Relaxed structures: P63/mmc WSe2(0001) on Fdd2 PdF4(100)

3 cells of WSe2(0001) on 1 of PdF4(100), with [1-100] along [01-1]; the film is strained by −2.2% and −4.7% in the plane and +2.2% along its normal. The learned potential PET-MAD placed the film on the substrate, for up to three pairs of terminations. DFT then relaxed up to 6 Å on each side of the interface, with the rest of the substrate held and the rest of the film rigid, and the same atoms of each slab alone.

The interface (40 F, 10 Pd, 24 Se and 12 W atoms), relaxed in r2SCAN+rVV10:
86
Lattice="5.4834 0 0 2.6379 4.8072 0 0 0 64" pbc="T T F"
F 3.426 1.442 7.536
F 4.721 3.71 7.878
Pd 4.273 2.283 8.944
F 2.721 3.004 9.616
F 4.053 0.612 10.04
F 1.327 0.597 10.199
F 5.388 3.046 10.394
Pd 2.699 0.015 11.293
F 2.749 1.612 12.221
F 6.821 4.039 12.401
F 4.069 4.036 12.542
F 5.502 1.573 12.553
Pd 5.441 0.071 13.614
F 4.078 0.738 14.676
F 2.622 3.173 14.675
F 1.303 0.769 14.829
F 5.397 3.142 14.828
Pd 6.76 2.475 15.889
F 2.759 1.631 16.95
F 6.831 3.991 16.951
F 5.501 1.631 17.104
F 4.09 3.991 17.102
Pd 4.018 2.475 18.164
F 4.045 0.769 19.225
F 2.655 3.142 19.226
F 1.336 0.738 19.377
F 5.364 3.173 19.379
Pd 2.699 0.071 20.439
F 2.771 1.587 21.501
F 6.82 4.035 21.5
F 5.512 1.587 21.652
F 4.078 4.035 21.654
Pd 5.441 0.071 22.714
F 4.078 0.738 23.776
F 2.622 3.173 23.775
F 1.303 0.769 23.928
F 5.397 3.142 23.927
Pd 6.766 2.479 24.984
F 2.827 1.671 25.947
F 6.868 4.002 26.011
F 5.557 1.722 26.334
F 4.063 4.073 26.685
Pd 3.966 2.362 27.386
F 3.784 0.479 28.009
F 2.256 2.703 28.336
F 5.032 2.933 28.95
Pd 6.69 3.973 29.453
F 0.108 0.041 30.041
F 2.991 0.232 30.582
F 6.875 2.682 30.808
Se 4.571 2.826 32.945
Se 1.867 1.212 32.968
Se 7.29 4.437 32.98
W 5.517 1.244 34.684
W 2.74 2.829 34.675
W 5.454 4.426 34.677
Se 1.87 1.22 36.387
Se 4.571 2.828 36.391
Se 7.284 4.428 36.387
Se 3.693 1.163 39.793
Se 6.4 2.766 39.793
Se 3.623 4.368 39.793
W 5.525 1.154 41.502
W 2.749 2.757 41.502
W 5.456 4.359 41.502
Se 3.693 1.163 43.212
Se 6.401 2.765 43.212
Se 3.624 4.367 43.212
Se 5.523 1.165 46.493
Se 2.747 2.767 46.493
Se 5.454 4.37 46.493
W 3.691 1.173 48.202
W 6.398 2.776 48.202
W 3.622 4.378 48.202
Se 5.523 1.167 49.91
Se 2.747 2.769 49.91
Se 5.454 4.371 49.91
Se 3.691 1.188 53.255
Se 6.398 2.791 53.255
Se 3.622 4.393 53.255
W 5.525 1.178 54.961
W 2.748 2.78 54.961
W 5.455 4.383 54.961
Se 3.695 1.188 56.672
Se 6.402 2.79 56.672
Se 3.625 4.393 56.672

The strained slab of P63/mmc WSe2(0001) alone (24 Se and 12 W atoms), relaxed in r2SCAN+rVV10:
36
Lattice="5.4834 0 0 2.6379 4.8072 0 0 0 38.4" pbc="T T F"
Se 1.804 1.178 7.367
Se 4.511 2.78 7.367
Se 7.219 4.382 7.367
W 5.456 1.185 9.073
W 2.679 2.788 9.073
W 5.386 4.39 9.073
Se 1.805 1.177 10.779
Se 4.512 2.78 10.779
Se 7.219 4.382 10.779
Se 3.653 1.157 14.092
Se 6.36 2.76 14.092
Se 3.584 4.362 14.092
W 5.485 1.149 15.801
W 2.709 2.751 15.801
W 5.416 4.353 15.801
Se 3.654 1.157 17.51
Se 6.361 2.759 17.51
Se 3.585 4.362 17.51
Se 5.483 1.159 20.791
Se 2.707 2.761 20.791
Se 5.414 4.364 20.791
W 3.651 1.167 22.5
W 6.358 2.77 22.5
W 3.582 4.372 22.5
Se 5.483 1.161 24.209
Se 2.707 2.763 24.209
Se 5.414 4.365 24.209
Se 3.651 1.183 27.553
Se 6.358 2.785 27.553
Se 3.582 4.387 27.553
W 5.485 1.172 29.259
W 2.709 2.774 29.259
W 5.416 4.377 29.259
Se 3.655 1.182 30.971
Se 6.362 2.785 30.971
Se 3.586 4.387 30.971
